Relaxed structures: Os3Sn on amorphous ZrO2

The learned potential PET-MAD made the oxide and the electrode by melting and quenching. DFT then relaxed the atoms toward forces of 0.1 eV/Å.

A periodic stack of oxide and electrode (O84Os53Sn17Zr42), relaxed in r2SCAN:
196
Lattice="10.5 0 0 0 10.5 0 0 0 27.1879" pbc="T T T"
Zr 1.245 7.889 0.142
Zr 1.264 2.212 0.152
Zr 8.935 0.038 0.375
O 10.159 8.973 0.371
Zr 6.718 2.657 0.671
O 2.59 3.788 0.671
Zr 9.097 5.298 0.666
O 0.305 6.26 1.016
O 2.96 6.291 1.04
O 2.533 0.94 1.196
O 5.07 9.389 1.173
O 0.076 3.66 1.305
O 5.581 6.834 1.392
O 2.341 8.839 1.525
O 10.442 1.089 1.572
O 5.271 1.464 1.741
O 5.228 4.087 1.667
O 7.943 3.982 1.807
O 7.789 9.115 1.767
O 7.833 1.244 1.945
Zr 1.637 4.998 2.043
O 8.43 6.447 2.269
Zr 3.883 7.717 2.384
Zr 6.323 10.254 2.644
Zr 1.5 0.026 2.693
Zr 6.598 5.595 2.759
Zr 9.435 2.409 2.916
Zr 4.637 2.831 3.291
O 0.064 9.019 3.322
O 2.802 3.995 3.43
O 2.177 6.634 3.491
Zr 8.73 8.092 3.455
O 3.141 1.432 3.727
O 4.763 6.264 3.657
O 5.017 8.936 3.726
O 10.18 4.14 3.791
O 0.617 1.505 4.009
O 6.34 3.903 4.05
O 2.543 9.448 4.059
O 5.583 1.071 4.296
O 7.124 6.915 4.301
O 7.543 9.57 4.327
O 8.615 1.596 4.696
O 10.025 6.873 4.87
Zr 1.255 8.043 4.971
Zr 3.852 0.042 5.146
Zr 3.435 5.594 5.079
Zr 2.088 2.784 5.164
O 4.135 3.534 5.397
Zr 5.618 7.745 5.41
Zr 10.064 4.894 5.595
O 3.388 7.601 5.671
Zr 7.034 0.602 5.813
O 1.675 4.914 5.766
O 0.585 9.648 5.922
Zr 10.222 0.918 5.952
Zr 6.316 4.075 6.082
O 2.631 1.179 6.247
O 0.297 2.879 6.237
O 5.251 5.849 6.226
O 8.196 4.705 6.251
O 5.445 9.718 6.252
O 6.416 2.224 6.741
O 8.615 0.126 6.994
Sn 7.892 7.416 7.678
Sn 0.978 7.575 8.098
Os 9.356 0.282 8.817
Sn 1.077 1.712 8.995
Sn 2.871 5.049 9.042
Sn 5.416 8.982 9.447
Os 9.429 6.826 9.773
Os 6.987 0.678 9.865
Os 6.622 6.591 9.894
Os 0.356 4.337 10.023
Os 8.922 2.356 10.114
Os 5.361 4.58 10.078
Os 0.439 9.353 10.145
Os 8.216 9.003 10.315
Os 2.968 8.874 10.436
Os 2.925 2.717 10.747
Os 8.165 4.696 10.687
Os 1.425 6.788 10.714
Os 4.632 0.61 11.119
Os 6.371 2.627 11.303
Os 4.076 6.536 11.272
Os 1.992 0.454 11.444
Os 0.46 2.597 11.838
Os 9.432 0.268 11.87
Os 1.933 4.742 12.087
Os 9.935 5.664 12.128
Os 10.085 8.161 12.182
Os 6.935 10.484 12.315
Os 4.402 4.083 12.373
Sn 7.131 6.991 12.428
Os 4.831 8.697 12.533
Os 8.694 2.666 12.654
Os 2.217 8.158 12.847
Os 5.109 1.764 13.408
Os 2.586 2.451 13.385
Os 6.946 4.312 13.395
Os 0.725 10.203 13.655
Os 3.307 10.457 13.692
Os 4.904 6.186 13.877
Os 0.471 4.13 14.065
Os 8.316 8.825 14.057
Os 8.22 0.887 14.415
Os 8.869 5.955 14.457
Os 2.244 6.078 14.451
Os 5.898 10.068 14.63
Os 0.3 7.837 14.664
Os 4.497 3.827 14.869
Os 3.787 8.277 14.937
Os 0.367 1.823 15.144
Os 8.717 3.552 15.237
Os 6.308 7.689 15.442
Os 6.46 2.335 15.567
Os 6.651 5.16 15.735
Os 2.244 3.73 15.799
Os 9.769 9.927 15.814
Os 1.865 10.024 16.019
Os 0.257 5.654 16.128
Sn 4.056 1.116 16.173
Os 4.141 5.925 16.404
Os 8.792 7.585 16.452
Sn 2.046 7.564 17.073
Sn 7.18 10.12 17.081
Sn 9.068 1.839 17.425
Sn 1.499 1.757 17.646
Sn 8.67 4.837 17.722
Sn 5.457 3.878 17.86
Sn 5.155 7.839 17.975
Sn 2.08 4.867 18.247
Sn 10.423 9.162 18.331
Sn 7.974 7.263 19.09
O 1.499 0.357 20.499
O 9.24 6.593 20.722
O 2.218 7.335 20.808
O 0.862 4.04 20.966
O 6.186 6.774 21.148
O 6.494 0.925 21.243
O 9.439 2.304 21.218
O 4.03 4.771 21.181
O 4.183 9.743 21.228
O 7.594 4.112 21.369
Zr 2.167 9.188 21.434
Zr 0.914 1.932 21.464
Zr 2.248 5.454 21.511
Zr 9.501 4.706 21.66
Zr 5.812 4.996 21.937
Zr 5.571 8.445 22.034
O 2.874 2.093 22.169
Zr 7.687 2.115 22.182
Zr 4.709 1.034 22.264
O 0.271 9.264 22.301
Zr 9.44 7.763 22.426
O 7.676 8.704 22.372
O 5.678 2.896 22.593
O 0.515 6.234 22.7
O 4.232 7.447 23.109
O 9.996 3.782 23.397
O 8.598 6.056 23.356
O 5.742 10.045 23.413
O 2.205 4.505 23.471
O 2.489 9.444 23.466
O 0.784 1.422 23.55
O 8.543 0.864 23.735
O 5.851 5.144 23.933
O 4.323 1.608 24.186
Zr 2.534 2.597 24.238
O 7.631 3.157 24.269
Zr 7.553 9.598 24.302
O 9.505 8.72 24.429
Zr 0.638 9.977 24.367
Zr 0.598 5.254 24.52
Zr 5.626 3.129 24.741
Zr 9.427 2.416 24.938
O 6.784 7.739 24.874
Zr 3.413 8.019 24.86
Zr 7.479 5.778 25.013
O 3.844 3.912 25.471
O 1.767 6.647 25.52
O 0.87 3.306 25.555
O 9.356 4.955 25.811
O 1.83 9.146 25.834
O 4.559 9.358 25.893
O 10.346 0.744 25.994
O 2.609 1.403 25.983
O 4.627 6.793 26.138
O 5.593 1.729 26.402
O 7.41 9.828 26.375
O 6.322 4.299 26.456
O 8.409 2.149 26.767
O 7.693 6.588 26.939
Zr 6.184 8.082 26.936
Zr 4.138 0.473 27.047
Zr 4.263 5.009 27.114

A periodic stack of oxide and electrode (O84Os53Sn17Zr42), relaxed in r2SCAN:
196
Lattice="10.5 0 0 0 10.5 0 0 0 27.0797" pbc="T T T"
Zr 6.454 8.509 0.13
Zr 3.926 0.073 0.374
Zr 7.718 1.891 0.451
Zr 3.494 3.444 0.653
O 6.857 0.031 0.887
O 7.322 3.941 1.004
O 10.061 5.047 1.108
O 5.765 6.705 1.139
O 1.657 2.717 1.192
O 9.597 2.546 1.291
Zr 9.511 6.967 1.289
O 2.081 10.437 1.31
O 4.729 9 1.383
O 2.303 7.564 1.623
O 7.953 8.362 1.643
O 4.461 1.666 1.679
O 10.214 0.051 1.938
O 3.775 4.879 2.035
Zr 4.091 7.211 2.308
Zr 8.171 10.131 2.545
O 7.572 1.74 2.598
Zr 0.769 1.811 2.72
Zr 8.621 3.983 2.67
Zr 1.543 9.058 2.775
O 10.385 7.918 2.937
O 8.653 6.045 3.048
Zr 5.521 1.317 3.533
O 10.234 3.202 3.719
O 6.516 10.003 3.729
O 2.455 2.784 3.82
O 3.276 8.651 3.799
O 5.529 3.294 3.96
Zr 3.733 4.365 4.009
O 4.976 6.282 3.99
O 1.276 0.238 4.108
O 2.365 5.779 4.371
O 9.038 9.727 4.473
O 8.018 3.941 4.639
Zr 9.307 7.274 4.602
O 3.977 0.742 4.834
O 7.516 7.738 5.418
O 6.64 1.372 5.454
O 10.095 5.736 5.605
O 0.626 8.171 5.633
Zr 5.541 7.023 5.702
Zr 3.486 9.452 5.731
Zr 2.385 2.036 5.773
Zr 9.786 3.636 5.803
Zr 7.276 9.958 5.777
Zr 0.036 10.221 5.906
O 0.211 1.779 5.954
Zr 6.501 3.365 5.96
O 4.157 3.3 6.098
Zr 1.659 6.234 6.105
O 5.433 9.078 6.141
O 1.477 4.026 6.196
O 3.472 7.36 6.269
O 6.085 5.36 6.538
O 2.065 0.108 6.715
O 8.24 3.261 7.035
O 8.91 10.145 7
Os 3.992 2.809 8.076
Os 1.885 4.209 8.229
Os 3.335 0.473 8.496
Sn 6.03 0.559 8.612
Sn 6.275 5.701 8.788
Sn 9.335 6.444 9.015
Sn 2.71 8.391 9.037
Sn 9.805 3.388 9.14
Os 6.175 3.21 9.442
Sn 9.094 0.486 9.754
Os 3.692 4.47 9.969
Sn 1.647 1.517 10.254
Os 4.567 6.954 10.333
Os 1.235 5.097 10.444
Os 4.253 9.955 10.638
Os 0.989 7.408 10.821
Os 9.15 8.528 10.762
Os 8.161 4.521 10.933
Os 4.427 2.105 11.032
Os 6.826 9.764 10.954
Os 7.126 7.047 11.116
Os 7.154 1.699 11.278
Os 5.979 4.03 12.006
Os 2.496 3.493 12.107
Os 9.432 6.419 12.169
Os 2.797 8.342 12.217
Sn 0.448 9.823 12.242
Os 10.476 3.976 12.349
Os 4.089 5.61 12.429
Os 5.34 8.237 12.428
Os 2.811 0.568 12.585
Os 5.423 0.324 12.909
Sn 9.248 1.649 13.104
Os 1.397 6.129 13.184
Os 7.911 8.5 13.221
Os 6.541 6.237 13.548
Os 8.266 4.324 13.603
Os 4.117 2.386 13.858
Os 6.702 2.442 13.86
Os 1.343 2.301 14.216
Os 3.688 7.041 14.423
Os 9.852 7.234 14.516
Os 2.736 4.507 14.602
Os 1.68 8.729 14.556
Os 9.761 9.921 14.692
Os 7.285 0.234 14.936
Os 5.328 4.531 14.903
Os 5.619 8.826 14.91
Os 10.473 4.61 15.031
Os 3.847 0.239 15.139
Os 7.976 5.615 15.703
Os 8.415 2.738 15.82
Os 1.564 6.555 15.868
Os 8.032 8.261 15.95
Os 1.52 0.311 16.065
Os 5.649 2.126 16.145
Os 5.746 6.716 16.233
Os 3.065 2.534 16.266
Os 3.456 8.535 16.543
Os 0.19 8.638 16.73
Sn 0.405 2.729 16.918
Os 3.613 5.496 16.867
Sn 8.817 0.214 17.302
Sn 5.542 10.226 17.437
Sn 9.87 6.157 17.606
Sn 7.277 4.04 17.837
Os 1.961 7.055 18.343
Sn 4.415 3.473 18.361
Sn 1.764 9.779 18.621
Sn 4.846 7.234 18.7
O 0.55 3.547 20.121
O 2.052 6.365 20.263
O 4.795 3.799 20.477
O 3.761 9.609 20.625
O 8.092 2.327 20.685
O 9.362 6.555 20.675
O 7.353 8.835 20.799
Zr 0.379 5.371 20.901
Zr 7.552 0.213 21.122
O 9.726 0.258 21.073
Zr 3.254 7.753 21.244
O 5.775 1.22 21.298
Zr 9.993 2.378 21.309
Zr 6.562 3.486 21.527
O 2.79 2.178 21.63
Zr 3.934 0.553 21.919
Zr 8.027 7.273 21.923
Zr 3.351 4.069 22.016
O 7.03 5.374 22.134
O 4.22 6.195 22.093
O 9.63 4.138 22.252
O 1.661 8.353 22.415
O 1.651 5.155 22.57
Zr 0.205 9.919 22.652
O 9.354 8.496 22.926
O 5.09 3.887 23.06
O 7.53 0.104 23.183
O 10.188 1.544 23.242
O 6.415 7.841 23.207
O 4.198 9.061 23.162
O 2.104 0.133 23.314
O 7.426 2.764 23.398
Zr 5.495 6.188 23.791
O 4.664 1.089 23.857
O 8.674 6.396 23.91
O 2.844 3.485 24.098
Zr 8.664 4.398 24.064
Zr 5.972 9.629 24.199
Zr 2.559 8.566 24.371
O 3.459 6.699 24.546
Zr 8.713 1.11 24.669
Zr 2.407 1.591 24.694
Zr 1.83 5.397 24.667
Zr 5.495 2.792 24.807
O 0.95 7.321 24.81
O 10.239 9.917 24.755
O 6.728 4.734 24.872
O 10.471 4.733 25.095
Zr 9.349 7.916 25.073
O 7.611 9.072 25.436
O 6.757 1.508 25.664
O 8.873 2.983 25.727
O 5.786 7.02 25.682
O 0.865 1.746 25.924
O 2.371 9.978 25.892
O 5.047 9.633 25.975
O 3.784 1.829 26.207
O 4.997 4.035 26.46
O 2.136 4.473 26.509
O 9.06 0.602 26.642
O 8.258 6.672 26.698
Zr 0.191 3.596 26.881
Zr 6.52 5.43 26.861
Zr 0.422 10.328 26.907
O 10.303 8.392 27.018

A periodic stack of oxide and electrode (O84Os53Sn17Zr42), relaxed in r2SCAN:
196
Lattice="10.5 0 0 0 10.5 0 0 0 27.5244" pbc="T T T"
Zr 7.97 9.427 0.042
O 3.707 3.294 0.147
O 8.729 4.373 0.104
Zr 6.292 6.318 0.091
Zr 1.452 5.639 0.225
Zr 3.482 8.578 0.216
Zr 7.615 2.589 0.28
O 0.305 1.086 0.462
Zr 1.826 2.428 0.752
O 4.542 6.833 0.838
O 5.74 1.805 0.852
O 8.187 0.748 0.955
O 6.399 4.407 1.14
O 6.401 9.061 1.33
O 7.805 6.721 1.448
O 2.132 7.278 1.376
O 10.374 6.152 1.61
O 1.617 4.21 1.712
O 9.172 9.097 1.819
O 3.328 1.39 1.877
Zr 4.762 3.541 1.892
Zr 5.249 0.195 2.132
Zr 9.764 0.708 2.243
Zr 8.75 4.992 2.17
O 8.558 2.831 2.306
O 3.786 9.161 2.327
Zr 0.352 7.869 2.594
O 0.92 1.98 2.846
O 0.868 9.882 2.814
O 3.667 4.938 2.991
Zr 3.795 7.012 2.993
Zr 7.423 8.188 2.965
O 5.853 6.871 3.196
O 5.394 2.298 3.319
Zr 2.391 0.574 3.514
O 6.758 10.166 3.465
Zr 1.591 3.962 3.818
O 10.053 4.31 3.762
O 7.467 4.757 3.938
O 9.299 7.449 3.888
O 1.831 7.362 3.955
O 9.11 0.917 4.166
O 2.85 2.489 4.447
O 4.231 0.165 4.473
Zr 8.511 2.973 4.484
O 7.091 8.152 5.032
Zr 6.151 5.992 5.109
O 4.158 6.983 5.067
Zr 4.791 2.523 5.286
O 1.701 0.079 5.46
O 6.862 1.882 5.505
O 1.932 4.929 5.506
Zr 7.032 10.315 5.456
O 5.177 4.36 5.711
Zr 10.35 0.684 5.897
O 9.886 2.573 5.926
Zr 2.168 6.815 5.889
Zr 8.907 7.557 6.028
O 8.908 9.75 6.126
O 0.301 7.283 6.423
Zr 3.721 10.053 6.361
O 7.664 6.074 6.467
O 5.632 9.803 6.72
O 3.939 1.49 6.95
O 2.91 8.364 7.223
Sn 0.31 0.328 8.813
Sn 8.457 8.641 8.951
Sn 4.107 1.345 9.093
Sn 2.627 8.252 9.339
Sn 7.422 5.15 9.434
Sn 3.549 5.145 9.527
Sn 0.526 5.884 9.763
Os 5.545 3.327 10.126
Os 8.194 2.693 10.283
Os 6.425 0.905 10.465
Os 2.345 0.115 10.637
Os 8.859 0.205 10.771
Os 0.285 2.213 10.788
Os 0.281 8.725 10.791
Os 8.768 6.848 10.985
Os 6.886 8.889 11.216
Os 2.928 2.66 11.33
Os 4.375 7.695 11.335
Os 9.672 4.48 11.923
Os 1.796 4.741 12.031
Os 4.548 4.698 12.068
Os 6.368 6.474 12.088
Os 4.702 9.973 12.147
Os 7.085 4.014 12.236
Os 0.394 0.22 12.414
Os 5.295 2.124 12.38
Os 8.949 2.12 12.604
Os 0.383 6.829 12.612
Os 2.24 8.887 12.57
Os 9.002 8.884 12.702
Os 7.154 0.308 12.886
Os 2.987 6.587 13.1
Os 2.922 0.882 13.225
Os 0.781 2.814 13.278
Os 8.503 6.382 13.583
Os 6.613 8.354 13.845
Os 3.356 3.424 13.926
Os 7.003 2.671 14.408
Os 5.633 4.934 14.439
Os 9.341 0.471 14.615
Os 9.352 4.05 14.599
Os 1.274 4.981 14.732
Os 1.219 10.127 14.781
Sn 5.435 0.315 14.976
Os 1.17 7.644 14.987
Sn 3.936 7.619 15.247
Os 9.121 8.458 15.22
Os 0.62 2.337 15.744
Os 3.007 1.258 15.774
Os 7.153 6.74 15.786
Os 9.768 6.161 16.042
Os 5.027 2.968 16.143
Os 8.711 2.162 16.375
Os 7.309 4.319 16.383
Os 2.708 3.745 16.502
Os 4.601 5.451 16.741
Os 5.78 8.714 16.705
Os 7.782 10.122 16.667
Os 10.467 0.115 16.977
Os 1.956 6.22 16.981
Os 2.625 9.34 16.959
Os 6.595 1.904 17.737
Sn 0.025 4.313 17.872
Sn 0.419 8.145 18.037
Sn 4.438 0.414 18.067
Sn 7.995 7.664 18.231
Sn 1.704 1.696 18.439
Sn 4.058 7.425 18.488
Sn 6.023 4.374 18.759
Sn 8.815 0.895 18.923
Zr 6.165 1.695 20.538
O 4.771 7.038 20.611
O 7.721 0.282 20.653
O 7.59 3.028 20.798
O 2.673 4.998 20.893
O 4.657 2.882 21.443
Zr 4.512 4.964 21.401
O 1.083 7.413 21.546
O 5.125 0.113 21.633
O 7.355 8.296 21.612
O 0.066 3.354 21.714
O 0.034 10.347 21.69
Zr 0.937 5.444 21.795
Zr 5.263 8.573 21.845
O 9.277 5.597 21.935
Zr 8.599 3.632 22.297
Zr 8.605 9.966 22.261
O 2.456 0.353 22.408
O 6.703 5.086 22.596
Zr 1.41 9.054 22.659
Zr 0.698 1.65 22.782
O 3.452 8.307 22.836
Zr 7.889 6.762 22.879
Zr 4.083 1.504 23.049
O 8.967 1.534 23.02
O 2.409 2.714 23.17
O 9.457 8.295 23.284
O 6.193 2.225 23.387
O 4.267 5.296 23.445
O 5.919 7.764 23.648
O 1.636 5.432 23.651
O 7.299 10.106 23.826
O 0.609 0.13 24.261
O 8.049 3.699 24.341
O 0.275 3.184 24.442
Zr 5.881 4.147 24.414
Zr 3.278 6.893 24.404
O 1.454 7.948 24.453
Zr 7.609 1.502 24.692
O 8.764 6.158 24.665
O 4.624 0.364 24.754
O 4.125 3.013 24.885
Zr 2.195 3.844 24.933
Zr 10.082 7.641 25.156
Zr 5.846 9.198 25.156
Zr 9.537 4.239 25.729
O 4.183 8.08 25.808
O 6.038 5.415 25.887
O 6.349 2.681 26.044
O 2.73 5.676 26.034
Zr 0.815 0.148 26.233
O 8.919 2.178 26.216
O 6.942 0.137 26.25
O 9.609 9.235 26.306
O 2.383 1.489 26.374
O 0.03 6.118 26.407
Zr 4.558 1.639 26.546
O 6.968 7.984 26.453
O 1.022 3.777 26.779
O 1.751 9.127 26.971
O 4.481 10.286 27.511

A periodic stack of oxide and electrode (O84Os53Sn17Zr42), relaxed in r2SCAN:
196
Lattice="10.5 0 0 0 10.5 0 0 0 27.618" pbc="T T T"
O 4.444 2.286 0.079
Zr 3.584 7.101 0.437
Zr 8.61 8.831 0.447
Zr 6.795 5.451 0.462
O 2.415 0.303 0.565
Zr 9.661 3.838 0.552
O 4.713 8.859 0.65
O 8.409 2.042 0.788
O 0.922 2.559 0.771
O 1.817 8.033 1.017
Zr 6.312 2.045 1.222
O 10.337 10.25 1.206
O 0.546 4.986 1.338
O 7.157 7.575 1.287
O 5.023 6.03 1.376
O 2.977 3.86 1.709
O 9.7 7.643 1.656
O 6.1 3.937 1.849
O 7.752 9.986 1.925
O 8.291 5.155 1.962
O 5.055 0.691 2.075
Zr 1.79 9.686 2.2
Zr 0.946 6.58 2.424
Zr 5.838 9.184 2.405
Zr 9.24 1.01 2.542
O 3.093 6.68 2.65
O 9.702 3.054 2.742
Zr 1.4 3.131 2.881
Zr 4.264 4.823 2.946
Zr 8.253 7.052 3.134
O 0.967 0.964 3.195
O 7.3 1.85 3.162
O 3.674 9.389 3.255
Zr 7.641 3.875 3.532
O 6.237 7.71 3.721
O 1.645 4.922 3.778
O 1.169 8.488 3.766
O 3.376 2.704 3.854
O 10.104 6.431 3.908
O 5.703 4.021 4.214
Zr 4.186 0.889 4.259
O 6.089 10.242 4.308
O 9.216 0.675 4.552
O 7.779 5.619 4.612
Zr 3.34 7.607 4.652
O 8.585 8.356 4.698
O 4.058 5.685 4.846
O 0.772 2.88 5.156
O 2.612 0.387 5.336
Zr 0.684 0.877 5.291
Zr 7.261 1.153 5.341
O 7.999 3.159 5.458
Zr 10.388 7.764 5.514
O 5.297 1.866 5.691
Zr 6.635 8.513 5.724
Zr 1.209 4.836 5.771
O 1.788 6.925 5.776
O 4.635 8.367 5.909
Zr 4.666 3.905 5.986
O 0.351 9.571 6.374
Zr 7.976 5.042 6.549
O 10.005 5.804 6.492
O 7.325 10.165 6.62
O 2.772 4.29 6.799
O 7.468 7.049 6.971
O 6.089 4.567 7.088
Sn 1.808 10.028 8.038
Sn 9.223 2.704 8.383
Sn 3.029 2.538 8.56
Sn 7.618 7.449 9.119
Os 4.093 9.507 9.188
Sn 2.124 7.232 9.271
Os 9.434 9.825 9.311
Os 0.677 1.343 9.614
Os 5.268 1.209 9.849
Os 6.955 3.245 9.804
Os 7.761 0.881 10.213
Os 5.154 7.387 10.19
Os 10.002 7.396 10.445
Os 2.904 0.696 10.828
Os 1.74 3.378 10.853
Os 4.389 3.308 10.954
Os 5.909 5.282 11.042
Os 8.44 5.374 10.952
Os 0.827 9.629 11.033
Os 6.058 9.593 10.983
Os 9.498 3.047 11.052
Os 3.081 5.708 11.331
Os 3.332 8.623 11.489
Os 8.545 9.137 11.597
Os 0.45 5.252 11.655
Os 0.573 1.403 12.275
Os 6.684 7.396 12.372
Sn 7.006 2.985 12.482
Os 1.345 7.462 12.519
Os 4.787 1.421 12.641
Os 8.637 0.903 12.666
Os 9.223 7.041 12.951
Os 2.748 2.753 13.155
Os 4.706 5.556 13.288
Os 2.7 10.306 13.265
Os 5.201 9.372 13.361
Os 10.359 9.619 13.6
Os 2.231 5.348 13.799
Os 7.388 5.279 13.78
Sn 10.009 4.269 13.974
Os 7.837 9.174 14.242
Os 3.356 7.786 14.285
Os 6.423 0.769 14.578
Os 5.124 3.35 14.613
Os 1.084 1.494 14.765
Os 5.873 7.296 14.769
Os 0.764 7.497 14.975
Os 3.849 1.078 15.11
Os 9.092 0.897 15.216
Os 8.807 6.645 15.496
Os 1.855 9.681 15.647
Sn 7.643 3.067 15.744
Os 2.533 3.389 15.662
Os 3.949 5.615 15.818
Os 4.705 9.307 16.03
Os 9.595 9.127 16.128
Os 0.784 5.311 16.206
Os 10.427 2.935 16.405
Os 6.491 5.3 16.381
Os 7.218 8.054 16.772
Os 2.678 7.489 16.904
Sn 7.026 0.134 17.277
Sn 4.747 3.233 17.371
Sn 0.452 0.492 17.604
Sn 8.887 5.136 17.841
Sn 5.119 7.083 18.114
Sn 0.179 7.557 18.132
Sn 3.157 9.976 18.121
Sn 2.41 5.006 18.311
Sn 8.893 2.119 18.68
O 0.639 0.199 20.783
O 0.45 4.076 20.989
O 4.007 9.226 21.041
O 7.561 5.075 21.081
O 2.947 2.172 21.222
O 1.671 7.408 21.223
Zr 2.55 0.227 21.285
O 3.912 5.432 21.433
Zr 2.371 4.001 21.47
O 7.505 0.081 21.724
O 5.707 7.388 21.669
O 8.414 2.473 21.937
Zr 9.225 4.368 21.897
Zr 9.598 0.716 21.956
Zr 3.503 7.452 22.016
Zr 5.947 5.458 22.095
Zr 5.904 9.415 22.124
O 5.11 0.67 22.655
O 9.764 6.19 22.744
Zr 0.426 7.783 22.728
O 9.693 9.388 22.876
O 2.074 9.635 22.93
Zr 6.729 1.764 22.991
O 5.861 3.649 23.016
O 0.353 1.739 23.156
O 2.097 4.191 23.464
O 4.508 8.525 23.628
O 2.148 7.209 23.779
O 7.024 8.751 23.812
O 9.291 3.994 23.994
O 4.647 5.921 23.983
O 7.144 5.853 24.193
O 8.257 0.81 24.266
Zr 0.625 3.104 24.535
O 10.038 7.699 24.814
Zr 2.764 9.181 24.779
Zr 8.727 9.3 24.761
Zr 5.845 7.438 24.91
O 6.354 2.25 24.956
Zr 9.288 5.826 24.998
Zr 5.774 4.215 25.106
Zr 2.739 5.674 25.083
O 0.721 5.098 25.427
O 3.869 3.96 25.577
O 4.077 10.399 25.573
O 1.163 9.92 25.757
O 1.815 2.187 25.965
O 3.588 7.571 25.958
Zr 7.867 1.683 26.178
O 7.699 8.152 26.231
O 9.8 2.536 26.296
O 5.761 5.997 26.429
O 9.095 10.38 26.576
O 8.793 5.354 26.945
Zr 0.589 0.788 27.042
O 6.877 3.58 26.973
O 2.717 5.466 27.178
O 6.447 0.638 27.27
Zr 4.353 0.242 27.43
Zr 2.813 3.369 27.367
